Relaxed structures from a DFT study of the asymmetric 48.2° grain boundary (5 -7 1)/(-1 -1 1) (Σ15) in L12 Zr3Al

They can include metastable forms and reference structures, such as a clean host or a free molecule. Learned potentials proposed many of the starting structures, and made any amorphous part.

A form of the boundary (61 Al and 183 Zr atoms), relaxed in r2SCAN:
244
Lattice="10.7225 0 0.0111 5.3612 15.4766 -0.0037 2.0409 -3.2739 31.1198" pbc="T T T"
Zr 0 0 0
Zr 2.681 7.738 0
Zr 9.795 5.255 0.502
Zr 7.168 13.003 0.506
Zr 12.536 13.008 0.459
Al 4.434 5.242 0.559
Zr 6.227 2.78 1.042
Al 11.598 2.774 1.032
Zr 8.979 10.534 0.974
Zr 14.325 10.53 1.003
Zr 2.68 0.308 1.533
Al 8.06 0.309 1.523
Zr 5.345 8.03 1.488
Zr 10.728 8.045 1.499
Zr 12.474 5.558 2.005
Al 9.869 13.316 2.009
Zr 15.203 13.31 2.013
Zr 7.106 5.563 2.088
Zr 11.67 10.862 2.441
Zr 8.918 3.112 2.511
Al 6.29 10.84 2.511
Zr 3.546 3.085 2.605
Zr 5.387 0.598 3.046
Zr 8.028 8.347 2.967
Al 13.394 8.339 3.035
Zr 10.742 0.62 3.124
Zr 7.177 13.606 3.518
Zr 4.411 5.808 3.623
Al 9.781 5.878 3.564
Zr 12.567 13.63 3.569
Zr 11.578 3.396 4.026
Zr 9.004 11.16 3.978
Al 6.228 3.407 4.125
Zr 14.345 11.112 4.057
Zr 5.357 8.658 4.397
Zr 10.7 8.663 4.446
Zr 8.113 0.992 4.505
Al 2.69 0.898 4.574
Zr 12.404 6.2 4.965
Zr 9.842 13.898 5.016
Al 15.22 13.951 5.148
Zr 7.109 6.169 5.152
Zr 8.952 3.77 5.537
Zr 6.349 11.424 5.524
Al 11.71 11.451 5.519
Zr 3.575 3.521 5.893
Al 8.071 8.95 5.965
Zr 5.526 1.177 6.064
Zr 13.367 8.835 6.105
Zr 10.945 1.265 6.462
Zr 9.786 6.506 6.621
Zr 7.088 14.059 6.604
Zr 12.569 14.14 6.603
Zr 4.222 6.269 6.814
Al 11.609 4.151 6.877
Zr 14.396 11.691 6.942
Zr 9.13 11.648 7.023
Zr 6.37 3.906 7.11
Al 2.972 1.014 7.223
Zr 5.421 9.105 7.165
Al 8.188 1.475 7.348
Zr 10.696 9.308 7.323
Zr 15.14 14.13 8.519
Zr 9.774 14.109 8.633
Zr 7.298 6.24 8.741
Zr 12.454 6.083 8.885
Zr 12.216 12.133 8.923
Zr 9.812 4.411 9.097
Zr 7.53 9.133 9.074
Zr 4.87 1.712 9.179
Zr 12.643 2.953 9.231
Al 4.453 4.644 9.237
Zr 6.967 12.278 9.163
Zr 12.798 9.177 9.338
Zr 7.211 -0.171 9.448
Zr 1.647 -0.147 9.36
Al 9.956 1.463 9.379
Al 9.978 7.556 9.448
Zr 4.623 7.587 9.481
Al 15.341 10.626 9.466
Al 7.478 2.813 9.554
Zr 9.882 10.621 9.724
Zr 6.436 4.596 11.526
Zr 3.719 0.003 11.636
Al 11.726 4.575 11.632
Zr 14.389 12.35 11.574
Al 6.457 7.633 11.74
Zr 9.124 -0.156 11.764
Al 6.401 1.478 11.774
Zr 11.756 1.48 11.841
Zr 3.678 3.037 11.795
Zr 9.103 3.024 11.819
Zr 3.641 6.092 11.813
Zr 9.061 6.06 11.772
Zr 11.837 7.66 11.803
Zr 6.488 10.681 11.798
Al 11.827 10.742 11.832
Zr 8.991 12.393 11.809
Al 6.362 13.789 11.781
Zr 11.708 13.79 11.784
Zr 9.11 9.172 11.963
Zr 14.478 9.199 11.957
Zr 5.511 3.007 14.216
Zr 5.504 6.053 14.234
Zr 16.203 12.259 14.218
Zr 5.476 -0.122 14.261
Zr 10.875 -0.136 14.335
Al 2.823 1.444 14.284
Zr 8.187 1.4 14.274
Zr 10.847 2.982 14.263
Al 8.163 4.55 14.251
Zr 13.496 4.557 14.296
Zr 10.843 6.083 14.272
Zr 8.154 7.62 14.329
Zr 5.549 9.178 14.347
Al 8.196 10.757 14.328
Zr 13.544 10.751 14.314
Zr 10.868 12.261 14.343
Zr 8.203 13.842 14.302
Al 13.545 13.804 14.25
Al 13.554 7.626 14.352
Zr 10.892 9.147 14.375
Zr 7.264 3.037 16.741
Zr 9.954 -1.658 16.813
Zr 7.289 -0.077 16.772
Zr 4.613 1.434 16.801
Al 9.961 1.428 16.788
Zr 12.608 3.007 16.769
Al 4.603 4.558 16.764
Zr 10.003 4.564 16.787
Zr 7.313 6.101 16.843
Zr 4.661 7.627 16.819
Al 15.334 10.74 16.831
Zr 9.97 10.784 16.842
Zr 7.282 12.32 16.781
Al 4.612 -1.62 16.865
Zr 1.954 -0.075 16.898
Zr 12.652 6.131 16.881
Al 9.994 7.634 16.864
Zr 7.31 9.202 16.852
Zr 12.646 9.177 16.9
Zr 12.681 12.307 16.855
Zr 3.679 2.985 19.159
Zr 9.047 3.012 19.153
Zr 6.448 -1.606 19.331
Al 11.794 -1.605 19.335
Zr 9.166 -0.209 19.306
Al 6.329 1.442 19.284
Zr 11.669 1.503 19.318
Zr 6.32 4.524 19.313
Zr 9.096 6.124 19.344
Zr 14.516 6.092 19.303
Zr 14.478 9.147 19.32
Zr 9.053 9.16 19.297
Zr 6.4 10.704 19.275
Al 11.756 10.707 19.342
Al 11.699 4.551 19.375
Zr 9.032 12.34 19.352
Zr 3.767 -0.166 19.542
Al 6.43 7.609 19.484
Zr 14.438 12.181 19.479
Zr 11.721 7.588 19.59
Zr 8.274 1.563 21.392
Zr 13.534 4.597 21.634
Al 10.679 9.372 21.562
Al 2.815 1.558 21.65
Al 8.179 4.628 21.668
Al 8.201 10.721 21.736
Zr 10.946 12.355 21.668
Zr 5.359 3.007 21.777
Zr 16.51 12.331 21.756
Al 13.703 7.54 21.879
Zr 5.514 9.231 21.885
Zr 13.287 10.472 21.936
Zr 11.189 -0.094 21.952
Zr 10.627 3.051 22.041
Zr 8.345 7.773 22.018
Zr 5.941 0.051 22.193
Zr 5.702 6.101 22.23
Zr 10.859 5.944 22.374
Zr 8.383 -1.925 22.483
Zr 3.017 -1.946 22.596
Zr 7.46 2.876 23.793
Al 9.969 10.709 23.768
Al 15.185 11.17 23.892
Zr 12.736 3.079 23.951
Zr 11.787 8.278 24.005
Zr 9.026 0.536 24.093
Zr 3.761 0.494 24.173
Al 6.547 8.033 24.239
Zr 13.935 5.915 24.302
Zr 5.588 -1.956 24.513
Zr 11.069 -1.875 24.511
Zr 8.371 5.678 24.495
Zr 7.211 10.919 24.654
Zr 4.79 3.349 25.011
Zr 12.631 11.008 25.052
Al 10.085 3.234 25.151
Zr 14.581 8.663 25.222
Al 6.447 0.733 25.596
Zr 11.808 0.76 25.591
Zr 9.205 8.415 25.579
Al 2.937 -1.767 25.968
Zr 11.048 6.015 25.964
Zr 8.315 -1.714 26.1
Zr 5.753 5.984 26.151
Al 15.467 11.286 26.541
Zr 10.043 11.192 26.611
Zr 7.457 3.521 26.67
Zr 12.8 3.526 26.719
Al 11.928 8.777 26.991
Zr 9.153 1.024 27.137
Zr 3.812 1.072 27.058
Zr 6.579 8.788 27.09
Zr 5.59 -1.446 27.547
Zr 13.746 6.376 27.493
Zr 10.98 -1.422 27.597
Al 8.376 6.306 27.552
Zr 7.414 11.564 27.992
Al 4.763 3.845 28.081
Zr 10.128 3.838 28.148
Zr 12.77 11.586 28.07
Zr 14.611 9.099 28.51
Al 11.867 1.344 28.605
Zr 9.239 9.072 28.604
Zr 6.486 1.322 28.675
Zr 11.051 6.621 29.028
Zr 2.954 -1.126 29.103
Al 8.288 -1.132 29.107
Zr 5.682 6.626 29.111
Zr 7.428 4.139 29.617
Zr 12.812 4.154 29.628
Al 10.097 11.875 29.592
Zr 15.477 11.876 29.583
Zr 3.832 1.654 30.113
Zr 9.178 1.65 30.141
Al 6.559 9.41 30.083
Zr 11.93 9.404 30.074
Zr 10.988 -0.819 30.61
Zr 8.361 6.929 30.614
Al 13.722 6.942 30.557
Zr 5.621 -0.824 30.657
Zr 7.402 -3.274 31.12
Al 10.083 4.464 31.12

A form of the boundary (61 Al and 183 Zr atoms), relaxed in r2SCAN:
244
Lattice="10.7225 0 0.009 5.3612 15.4766 -0.0033 1.9391 -3.224 31.1388" pbc="T T T"
Zr 0 0 0
Zr 2.681 7.738 0
Al 8.042 7.738 0
Al 4.442 5.242 0.545
Zr 9.801 5.259 0.494
Zr 7.165 13.004 0.51
Zr 12.533 13.011 0.475
Zr 6.238 2.769 1.035
Al 11.602 2.771 1.022
Zr 8.969 10.534 0.99
Zr 14.318 10.528 1.009
Zr 2.684 0.303 1.531
Al 8.059 0.311 1.524
Zr 5.347 8.029 1.501
Zr 10.724 8.05 1.502
Zr 7.114 5.567 2.049
Zr 12.474 5.555 1.991
Al 9.867 13.32 2.022
Zr 15.198 13.315 2.02
Zr 8.933 3.114 2.507
Al 6.282 10.839 2.523
Zr 11.663 10.869 2.452
Zr 3.552 3.083 2.57
Zr 8.021 8.346 2.986
Al 13.39 8.346 3.031
Zr 5.389 0.603 3.067
Zr 10.744 0.618 3.113
Zr 7.179 13.603 3.525
Zr 4.423 5.805 3.609
Al 9.776 5.866 3.559
Zr 12.569 13.633 3.585
Zr 11.592 3.384 4.015
Zr 8.992 11.163 3.994
Al 6.258 3.398 4.078
Zr 14.335 11.113 4.056
Zr 5.328 8.666 4.434
Zr 8.137 0.997 4.497
Zr 10.687 8.654 4.457
Al 2.692 0.888 4.554
Zr 12.412 6.207 4.906
Zr 9.84 13.906 5.032
Zr 7.123 6.193 5.103
Al 15.224 13.951 5.159
Zr 6.356 11.403 5.544
Al 11.701 11.451 5.527
Zr 8.972 3.774 5.617
Zr 3.569 3.486 5.815
Al 8.073 8.935 6.022
Zr 5.617 1.23 6.142
Zr 13.314 8.841 6.121
Zr 11.001 1.289 6.469
Zr 9.836 6.54 6.595
Zr 7.098 14.03 6.606
Zr 12.558 14.144 6.608
Zr 4.112 6.256 6.824
Al 11.677 4.21 6.861
Zr 14.384 11.679 6.91
Zr 6.301 4.036 6.981
Zr 9.136 11.646 7.046
Al 3.018 0.96 7.186
Zr 5.426 9.076 7.207
Al 8.249 1.453 7.344
Zr 10.654 9.388 7.385
Zr 15.126 14.117 8.499
Zr 7.313 6.344 8.668
Zr 9.77 14.092 8.654
Zr 12.462 6.08 8.998
Zr 12.291 12.191 8.956
Zr 9.913 4.436 9.098
Zr 7.559 9.286 9.128
Zr 4.792 1.71 9.215
Zr 1.967 2.97 9.196
Zr 6.964 12.301 9.208
Zr 1.619 -0.129 9.34
Al 4.578 4.679 9.293
Zr 12.735 9.173 9.321
Al 9.932 1.476 9.378
Al 9.949 7.529 9.439
Zr 7.154 -0.112 9.456
Zr 4.627 7.651 9.487
Al 15.273 10.678 9.464
Zr 7.309 3.023 9.556
Al 9.905 10.865 9.644
Zr 3.637 -0.023 11.65
Zr 14.297 12.366 11.618
Al 11.7 4.558 11.656
Zr 9.003 6.035 11.723
Zr 9.028 -0.114 11.753
Al 6.335 1.475 11.843
Zr 3.691 3.035 11.753
Zr 9.028 3.014 11.84
Zr 6.324 4.651 11.792
Zr 3.595 6.138 11.839
Zr 11.728 7.589 11.845
Al 6.403 7.68 11.771
Zr 9.035 9.227 11.829
Al 11.698 10.771 11.764
Zr 8.899 12.329 11.769
Al 6.289 13.822 11.78
Zr 11.631 13.825 11.837
Zr 11.702 1.494 11.864
Zr 14.336 9.206 11.923
Zr 6.344 10.704 11.857
Zr 5.451 -0.078 14.308
Zr 10.837 -0.101 14.344
Zr 8.18 1.447 14.311
Al 2.791 1.466 14.287
Zr 5.482 3.03 14.323
Zr 10.829 3.025 14.321
Al 8.132 4.575 14.31
Zr 13.512 4.567 14.256
Zr 5.472 6.125 14.318
Zr 10.817 6.084 14.296
Zr 8.155 7.659 14.26
Al 13.496 7.653 14.345
Zr 10.844 9.201 14.312
Al 8.135 10.774 14.298
Zr 13.519 10.793 14.289
Zr 10.816 12.277 14.308
Zr 16.15 12.316 14.263
Al 13.493 13.847 14.276
Zr 8.173 13.86 14.282
Zr 5.477 9.199 14.358
Zr 7.206 -0.025 16.836
Al 9.888 1.478 16.846
Zr 7.179 3.052 16.833
Zr 12.546 3.054 16.787
Al 4.527 4.6 16.799
Zr 12.55 6.127 16.827
Zr 7.206 6.169 16.849
Al 9.891 7.678 16.834
Zr 7.194 9.227 16.823
Zr 12.54 9.223 16.821
Zr 9.843 10.806 16.834
Zr 12.572 12.331 16.837
Zr 7.186 12.353 16.801
Al 4.529 -1.594 16.868
Zr 9.85 -1.607 16.863
Zr 1.873 -0.063 16.881
Zr 4.504 1.459 16.856
Zr 9.868 4.594 16.884
Zr 4.511 7.686 16.888
Al 15.232 10.787 16.857
Zr 3.687 3.046 19.221
Zr 6.391 -1.573 19.308
Zr 11.679 1.548 19.287
Zr 8.988 3.025 19.316
Zr 6.295 4.663 19.3
Zr 14.427 6.114 19.305
Zr 8.995 9.239 19.304
Zr 6.321 10.758 19.281
Al 11.688 10.778 19.301
Al 11.733 -1.569 19.364
Zr 9.124 -0.077 19.376
Al 6.324 1.481 19.381
Al 11.62 4.573 19.373
Zr 9.02 6.218 19.422
Zr 11.699 7.602 19.353
Zr 14.332 9.218 19.391
Zr 8.995 12.366 19.392
Zr 3.726 -0.113 19.526
Al 6.322 7.695 19.488
Zr 14.386 12.275 19.495
Al 8.118 1.388 21.501
Zr 10.714 9.229 21.589
Al 2.75 1.575 21.681
Zr 13.396 4.602 21.657
Al 8.074 4.724 21.706
Zr 10.869 12.365 21.689
Zr 5.288 3.08 21.824
Al 8.091 10.776 21.767
Zr 16.404 12.382 21.805
Zr 11.058 -0.048 21.937
Al 13.445 7.573 21.852
Zr 16.056 9.282 21.948
Zr 13.231 10.543 21.93
Zr 10.464 2.967 22.016
Zr 8.11 7.816 22.047
Zr 5.56 6.173 22.146
Zr 5.731 0.062 22.188
Zr 8.253 -1.84 22.491
Zr 10.71 5.908 22.477
Zr 2.897 -1.864 22.646
Zr 7.369 2.865 23.76
Al 9.774 10.8 23.801
Zr 12.597 3.177 23.938
Al 15.005 11.292 23.958
Zr 8.887 0.607 24.099
Zr 3.639 0.573 24.234
Zr 11.722 8.216 24.164
Zr 13.911 5.997 24.321
Al 6.346 8.042 24.284
Zr 5.465 -1.891 24.537
Zr 10.924 -1.778 24.539
Zr 8.187 5.712 24.549
Zr 7.022 10.964 24.675
Zr 4.709 3.411 25.024
Zr 12.405 11.022 25.002
Al 9.949 3.318 25.122
Zr 14.454 8.767 25.33
Zr 9.05 8.479 25.527
Al 6.322 0.801 25.617
Zr 11.666 0.849 25.6
Al 2.799 -1.698 25.986
Zr 10.899 6.06 26.041
Zr 8.183 -1.654 26.113
Zr 5.61 6.046 26.239
Zr 9.886 11.255 26.647
Al 15.33 11.364 26.591
Zr 7.336 3.598 26.688
Zr 12.695 3.587 26.711
Zr 3.688 1.14 27.088
Zr 6.431 8.868 27.13
Al 11.765 8.854 27.066
Zr 9.03 1.089 27.15
Zr 13.6 6.448 27.536
Zr 5.453 -1.38 27.559
Zr 10.844 -1.351 27.62
Al 8.247 6.387 27.586
Zr 7.279 11.634 28.031
Al 4.633 3.907 28.114
Zr 12.634 11.65 28.078
Zr 10.002 3.906 28.158
Al 11.741 1.414 28.621
Zr 9.09 9.139 28.637
Zr 14.471 9.169 28.574
Zr 6.36 1.383 28.692
Zr 2.824 -1.062 29.124
Al 8.156 -1.067 29.122
Zr 10.909 6.686 29.096
Zr 5.549 6.698 29.154
Zr 7.298 4.203 29.643
Zr 12.676 4.223 29.644
Al 9.964 11.942 29.621
Zr 15.339 11.95 29.613
Zr 3.705 1.725 30.135
Al 6.421 9.482 30.122
Zr 11.785 9.484 30.11
Zr 9.054 1.718 30.155
Zr 10.857 -0.752 30.635
Al 13.581 7.011 30.6
Zr 5.49 -0.758 30.67
Zr 8.222 6.993 30.651
Zr 7.3 -3.224 31.139
